Relaxed structures from a DFT study of these cases:
- rutile TiO2 with 2 Sr for Ti and 2 O vacancies in 8 formula units; lowest arrangement found, stress-free
- anatase TiO2 with 2 Sr for Ti and 2 O vacancies in 8 formula units; lowest arrangement found, stress-free
- α-PbO2-type TiO2 with 2 Sr for Ti and 2 O vacancies in 8 formula units; lowest arrangement found, stress-free
- brookite TiO2 with 2 Sr for Ti and 2 O vacancies in 8 formula units; lowest arrangement found, stress-free

They can include metastable forms, forms that only their symmetry keeps from distorting, and reference structures, such as a clean host or a free molecule. Many lattices were held, and may come from another functional. Learned potentials proposed many of the starting structures, and made any amorphous part.

A crystal, started in the rutile structure (SrTi3O7), loosely relaxed in PBEsol with the lattice free:
{"group": "Ima2", "cell": {"a": 5.839, "b": 7.529, "c": 13.578}, "sites": [["O", "4b", 0.25, 0.013, 0.1444], ["O", "4b", 0.25, 0.026, 0.3583], ["O", "4b", 0.25, 0.1417, 0.8771], ["O", "8c", 0.0232, 0.7162, 0.2213], ["O", "8c", 0.0274, 0.7124, 0.0247], ["Sr", "4b", 0.25, 0.6826, 0.3733], ["Ti", "4b", 0.25, 0.1778, 0.2494], ["Ti", "4b", 0.25, 0.1836, 0.4656], ["Ti", "4b", 0.25, 0.7207, 0.6268]]}

A crystal, started in the rutile structure (SrTi3O7), loosely relaxed in PBEsol with the lattice free:
{"group": "Ima2", "cell": {"a": 12.946, "b": 6.065, "c": 7.608}, "sites": [["O", "4a", 0, 0, 0.2991], ["O", "4b", 0.25, 0.0409, 0.3063], ["O", "4b", 0.25, 0.5536, 0.4934], ["O", "8c", 0.0992, 0.2472, 0.5673], ["O", "8c", 0.1002, 0.6907, 0.1238], ["Sr", "4b", 0.25, 0.0328, 0.6758], ["Ti", "4a", 0, 0, 0.534], ["Ti", "8c", 0.1387, 0.5123, 0.6523]]}

A crystal, started in the rutile structure (14 O, 2 Sr and 6 Ti atoms), relaxed in PBEsol with the lattice free:
22
Lattice="5.2021 5.1052 0.4481 4.4078 -4.3079 -0.3064 -4.8988 -0.8873 -6.5733" pbc="T T T"
O 2.448 -2.257 -6.501
Sr 0.43 -0.633 -6.36
O 1.42 1.622 -6.104
Sr -0.122 3.629 -6.035
Ti -2.612 0.533 -5.179
Ti 2.494 2.234 -4.869
O 3.725 0.933 -4.614
O -0.863 0.221 -4.405
O 0.792 -3.021 -4.28
O 1.735 3.953 -4.345
Ti 4.881 0.556 -3.136
O 1.56 1.653 -3.135
O 3.647 -1.014 -2.935
Ti 0.035 0.633 -2.862
O 0.798 -0.863 -2.196
O 6.095 -0.331 -2.008
O 3.091 -3.383 -1.936
O 4.065 1.54 -1.8
Ti 2.513 -1.613 -1.725
Ti 2.389 2.292 -1.382
O 1.34 1.242 -0.384
O 3.196 -1.002 -0.125

A crystal, started in the rutile structure (14 O, 2 Sr and 6 Ti atoms), relaxed in r2SCAN+rVV10 with the lattice free:
22
Lattice="5.2807 5.0165 0.4087 4.4534 -4.2083 -0.3115 -4.9353 -0.8641 -6.52" pbc="T T T"
O 2.545 -2.209 -6.471
Sr 0.444 -0.68 -6.258
O 1.474 1.561 -6.088
Sr -0.078 3.543 -6.046
Ti -2.621 0.538 -5.143
Ti 2.547 2.182 -4.864
O 3.817 0.914 -4.607
O 0.81 -2.896 -4.268
O -0.867 0.259 -4.338
O 1.789 3.896 -4.349
Ti 4.983 0.574 -3.152
O 1.661 1.624 -3.147
O 3.805 -1.163 -2.969
Ti 0.006 0.769 -2.824
O 0.838 -0.761 -2.2
O 6.217 -0.259 -2.007
O 3.047 -3.339 -1.915
Ti 2.525 -1.562 -1.758
O 4.118 1.49 -1.82
Ti 2.433 2.265 -1.41
O 1.291 1.321 -0.394
O 3.176 -0.936 -0.151

A crystal, started in the rutile structure (14 O, 2 Sr and 6 Ti atoms), relaxed in LDA with the lattice free:
22
Lattice="5.2325 4.9446 0.3942 4.4069 -4.1427 -0.2998 -4.8875 -0.8416 -6.4472" pbc="T T T"
O 2.504 -2.14 -6.392
Sr 0.444 -0.631 -6.21
O 1.486 1.576 -6.08
Sr -0.063 3.498 -6.015
Ti -2.603 0.545 -5.097
Ti 2.537 2.157 -4.818
O 3.747 0.844 -4.548
O -0.858 0.3 -4.304
O 1.757 3.847 -4.309
O 0.761 -2.841 -4.216
Ti 4.952 0.567 -3.131
O 1.671 1.622 -3.123
O 3.808 -1.223 -2.905
Ti -0.018 0.834 -2.794
O 0.855 -0.705 -2.173
O 6.172 -0.244 -1.992
O 2.979 -3.311 -1.883
O 4.078 1.44 -1.778
Ti 2.477 -1.542 -1.701
Ti 2.414 2.221 -1.401
O 1.267 1.297 -0.381
O 3.166 -0.912 -0.112

A crystal, started in the columbite structure (14 O, 2 Sr and 6 Ti atoms), loosely relaxed in PBEsol with the lattice free:
22
Lattice="0.3222 0.0368 5.184 4.4947 5.7606 0.3375 -4.8156 6.026 -0.2566" pbc="T T T"
O 1.477 3.189 0.173
O 1.15 6.763 0.36
O -1.356 7.973 0.415
O 3.43 4.984 0.705
O -0.994 5.163 0.902
Ti -2.659 4.268 0.998
Sr -0.185 1.512 1.235
Ti -1.972 9.514 1.25
Ti -0.372 6.786 1.348
O -3.624 5.453 1.901
O 2.118 8.634 2.487
O 1.484 2.798 2.722
O -1.087 9.627 2.983
O -0.637 6.93 3.128
O 3.278 6.34 3.623
Ti -2.263 8.05 3.857
Ti -0.287 11.17 3.852
Sr 0.651 4.806 4.047
O -3.39 6.684 4.193
Ti 2.178 8.09 4.296
O -0.916 2.992 4.706
O 1.171 9.579 5.016

A crystal, started in the columbite structure (14 O, 2 Sr and 6 Ti atoms), relaxed in PBEsol with the lattice free:
22
Lattice="0.2593 -0.0484 5.1559 4.8417 5.9403 0.1853 -4.603 5.7432 -0.2952" pbc="T T T"
O -0.943 8.071 0.221
O 4.093 5.007 0.585
O -1.238 5.328 0.634
Ti 0.144 6.762 1.136
Ti -2.35 4.002 1.183
Sr 0.23 1.281 1.296
Ti 2.444 3.84 1.374
O 1.368 5.249 1.704
O -1.226 3.031 2.134
O 1.267 7.985 2.101
O -3.341 5.027 2.435
O 1.65 2.653 2.604
O -0.934 9.602 2.8
O -0.893 6.641 2.861
O 3.921 6.737 3.603
Ti 2.314 7.741 3.634
Ti -1.589 8.07 3.641
Sr 0.07 4.455 3.709
Ti 0.01 10.86 3.678
O -2.324 3.174 4.631
O 1.36 6.568 4.618
O 1.628 3.031 5.153

A crystal, started in the columbite structure (14 O, 2 Sr and 6 Ti atoms), loosely relaxed in r2SCAN+rVV10 with the lattice free:
22
Lattice="0.2405 -0.0412 5.1654 4.7892 5.9571 0.179 -4.5513 5.7576 -0.2734" pbc="T T T"
O -0.932 8.094 0.24
O -0.458 10.76 0.336
O -1.285 5.35 0.632
Ti 0.117 6.772 1.141
Ti -2.369 3.98 1.184
Sr 0.251 1.271 1.282
Ti 2.421 3.878 1.379
O 1.363 5.288 1.738
O -1.214 3.027 2.102
O 1.242 8.022 2.096
O -3.274 5.027 2.494
O 1.618 2.683 2.603
O -0.919 9.644 2.845
O -0.905 6.679 2.869
O 3.92 6.777 3.646
Ti 2.276 7.737 3.638
Sr 0.009 4.469 3.715
Ti -1.593 8.107 3.662
Ti 0.033 10.893 3.725
O 1.335 6.564 4.628
O 2.454 9.13 4.797
O 1.59 3.091 5.161

A crystal, started in the columbite structure (14 O, 2 Sr and 6 Ti atoms), loosely relaxed in LDA with the lattice free:
22
Lattice="0.253 -0.0384 5.1161 4.7298 5.8424 0.1941 -4.5344 5.6784 -0.2801" pbc="T T T"
O -0.973 7.967 0.237
O -0.498 10.586 0.362
O -1.252 5.24 0.641
Ti 0.08 6.637 1.128
Ti -2.373 3.883 1.174
Sr 0.27 1.242 1.297
Ti 2.408 3.819 1.375
O 1.345 5.227 1.728
O -1.201 2.953 2.092
O 1.205 7.936 2.065
O -3.245 4.976 2.439
O 1.594 2.647 2.604
O -0.914 6.563 2.844
O -0.93 9.498 2.808
O 3.866 6.634 3.626
Ti 2.241 7.61 3.582
Ti -1.603 7.985 3.635
Sr 0.011 4.391 3.678
Ti 0.027 10.708 3.707
O 1.286 6.459 4.572
O 2.403 8.992 4.744
O 1.57 3.04 5.132

A crystal, started in the brookite structure (SrTi3O7), relaxed in PBEsol with the lattice free:
{"group": "P2_1", "cell": {"a": 5.26, "b": 5.422, "c": 11.001, "beta": 101.74}, "sites": [["O", "2a", 0.0389, 0.1044, 0.9715], ["O", "2a", 0.0836, 0.3253, 0.7812], ["O", "2a", 0.2134, 0.8302, 0.7706], ["O", "2a", 0.2869, 0.5327, 0.5664], ["O", "2a", 0.3083, 0.1521, 0.2178], ["O", "2a", 0.444, 0.7076, 0.2226], ["O", "2a", 0.4566, 0.8657, 0.0186], ["Sr", "2a", 0.1959, 0.4806, 0.3467], ["Ti", "2a", 0.1629, 0.9059, 0.1113], ["Ti", "2a", 0.3321, 0.0733, 0.8857], ["Ti", "2a", 0.3485, 0.5261, 0.7255]]}

A crystal, started in the brookite structure (SrTi3O7), loosely relaxed in r2SCAN+rVV10 with the lattice free:
{"group": "P2_1", "cell": {"a": 5.247, "b": 5.416, "c": 11.05, "beta": 101.88}, "sites": [["O", "2a", 0.0354, 0.1001, 0.9704], ["O", "2a", 0.0808, 0.3265, 0.7813], ["O", "2a", 0.207, 0.83, 0.7706], ["O", "2a", 0.2934, 0.541, 0.5679], ["O", "2a", 0.3119, 0.1547, 0.2135], ["O", "2a", 0.446, 0.7077, 0.222], ["O", "2a", 0.4585, 0.8643, 0.0178], ["Sr", "2a", 0.2052, 0.4769, 0.3489], ["Ti", "2a", 0.1628, 0.904, 0.1106], ["Ti", "2a", 0.3306, 0.0709, 0.8856], ["Ti", "2a", 0.3468, 0.5277, 0.7266]]}

A crystal, started in the brookite structure (SrTi3O7), loosely relaxed in LDA with the lattice free:
{"group": "P2_1", "cell": {"a": 5.197, "b": 5.353, "c": 10.948, "beta": 101.83}, "sites": [["O", "2a", 0.0388, 0.1058, 0.9717], ["O", "2a", 0.0815, 0.3231, 0.7802], ["O", "2a", 0.21, 0.8277, 0.7719], ["O", "2a", 0.2878, 0.5382, 0.5657], ["O", "2a", 0.3092, 0.155, 0.217], ["O", "2a", 0.4451, 0.7071, 0.2233], ["O", "2a", 0.4568, 0.863, 0.0193], ["Sr", "2a", 0.1972, 0.48, 0.3476], ["Ti", "2a", 0.1627, 0.9049, 0.1115], ["Ti", "2a", 0.3319, 0.0733, 0.8859], ["Ti", "2a", 0.3479, 0.5258, 0.7249]]}
